Relaxed crystal structures

Sc3CdN (Pm-3m), relaxed in PBEsol:
{"group": "Pm-3m", "cell": {"a": 4.418}, "sites": [["Sc", "3c", 0, 0.5, 0.5], ["Cd", "1a", 0, 0, 0], ["N", "1b", 0.5, 0.5, 0.5]]}

Lu3InN (Pm-3m), relaxed in PBEsol:
{"group": "Pm-3m", "cell": {"a": 4.618}, "sites": [["Lu", "3c", 0, 0.5, 0.5], ["In", "1a", 0, 0, 0], ["N", "1b", 0.5, 0.5, 0.5]]}

NaCa3N (P3m1), relaxed in PBEsol:
{"group": "P3m1", "cell": {"a": 3.624, "c": 12.631}, "sites": [["N", "1a", 0, 0, 0], ["Ca", "1b", "1/3", "2/3", 0.1], ["Ca", "1a", 0, 0, 0.3743], ["Na", "1b", "1/3", "2/3", 0.6283], ["Ca", "1c", "2/3", "1/3", 0.9054]]}

NaCa3N (P3m1), relaxed in r2SCAN:
{"group": "P3m1", "cell": {"a": 3.666, "c": 12.837}, "sites": [["N", "1a", 0, 0, 0], ["Ca", "1b", "1/3", "2/3", 0.0983], ["Ca", "1a", 0, 0, 0.3736], ["Na", "1b", "1/3", "2/3", 0.6278], ["Ca", "1c", "2/3", "1/3", 0.9068]]}

LiCa3N (R3m), relaxed in PBEsol:
{"group": "R3m", "cell": {"a": 3.594, "c": 35.649}, "sites": [["N", "3a", 0, 0, 0], ["Ca", "3a", 0, 0, 0.3687], ["Ca", "3a", 0, 0, 0.1339], ["Li", "3a", 0, 0, 0.8789], ["Ca", "3a", 0, 0, 0.6327]]}

Ca3YbN (R3m), relaxed in r2SCAN:
{"group": "R3m", "cell": {"a": 3.659, "c": 38.272}, "sites": [["N", "3a", 0, 0, 0], ["Ca", "3a", 0, 0, 0.3653], ["Ca", "3a", 0, 0, 0.1264], ["Yb", "3a", 0, 0, 0.8762], ["Ca", "3a", 0, 0, 0.6343]]}

NaCa3N (R3m), relaxed in r2SCAN:
{"group": "R3m", "cell": {"a": 3.663, "c": 38.441}, "sites": [["N", "3a", 0, 0, 0], ["Ca", "3a", 0, 0, 0.3662], ["Ca", "3a", 0, 0, 0.1251], ["Na", "3a", 0, 0, 0.8769], ["Ca", "3a", 0, 0, 0.6355]]}
